Relaxed crystal structures

InPb3 (R-3m), relaxed in r2SCAN:
{"group": "R-3m", "cell": {"a": 3.496, "c": 34.09}, "sites": [["In", "3a", 0, 0, 0], ["Pb", "3b", 0, 0, 0.5], ["Pb", "6c", 0, 0, 0.2524]]}

In2SeS (R-3m), relaxed in PBE:
{"group": "R-3m", "cell": {"a": 4.108, "c": 20.124}, "sites": [["S", "3a", 0, 0, 0], ["Se", "3b", 0, 0, 0.5], ["In", "6c", 0, 0, 0.2533]]}

InGa3 (R-3m), relaxed in r2SCAN:
{"group": "R-3m", "cell": {"a": 3.508, "c": 23.245}, "sites": [["In", "3a", 0, 0, 0], ["Ga", "3b", 0, 0, 0.5], ["Ga", "6c", 0, 0, 0.2429]]}

Ga (R-3m), relaxed in r2SCAN:
{"group": "R-3m", "cell": {"a": 3.383, "c": 5.601}, "sites": [["Ga", "3a", 0, 0, 0]]}

PbInS2 (R-3m), relaxed in r2SCAN:
{"group": "R-3m", "cell": {"a": 4.048, "c": 20.49}, "sites": [["Pb", "3a", 0, 0, 0], ["In", "3b", 0, 0, 0.5], ["S", "6c", 0, 0, 0.244]]}

InPb2Bi (R-3m), relaxed in r2SCAN:
{"group": "R-3m", "cell": {"a": 3.482, "c": 34.568}, "sites": [["In", "3a", 0, 0, 0], ["Bi", "3b", 0, 0, 0.5], ["Pb", "6c", 0, 0, 0.2529]]}

InZrS2 (R-3m), relaxed in r2SCAN:
{"group": "R-3m", "cell": {"a": 3.587, "c": 25.832}, "sites": [["In", "3a", 0, 0, 0], ["Zr", "3b", 0, 0, 0.5], ["S", "6c", 0, 0, 0.2258]]}

InNbS2 (R-3m), relaxed in r2SCAN:
{"group": "R-3m", "cell": {"a": 3.337, "c": 26.719}, "sites": [["In", "3a", 0, 0, 0], ["Nb", "3b", 0, 0, 0.5], ["S", "6c", 0, 0, 0.1082]]}

Nb3In (Fm-3m), relaxed in r2SCAN:
{"group": "Fm-3m", "cell": {"a": 6.698}, "sites": [["Nb", "4a", 0, 0, 0], ["Nb", "8c", 0.25, 0.25, 0.25], ["In", "4b", 0.5, 0.5, 0.5]]}

InTaSe2 (R-3m), relaxed in PBE:
{"group": "R-3m", "cell": {"a": 3.444, "c": 29.118}, "sites": [["In", "3a", 0, 0, 0], ["Ta", "3b", 0, 0, 0.5], ["Se", "6c", 0, 0, 0.1087]]}

In3Pb (R-3m), relaxed in r2SCAN:
{"group": "R-3m", "cell": {"a": 3.441, "c": 32.395}, "sites": [["Pb", "3a", 0, 0, 0], ["In", "3b", 0, 0, 0.5], ["In", "6c", 0, 0, 0.2463]]}
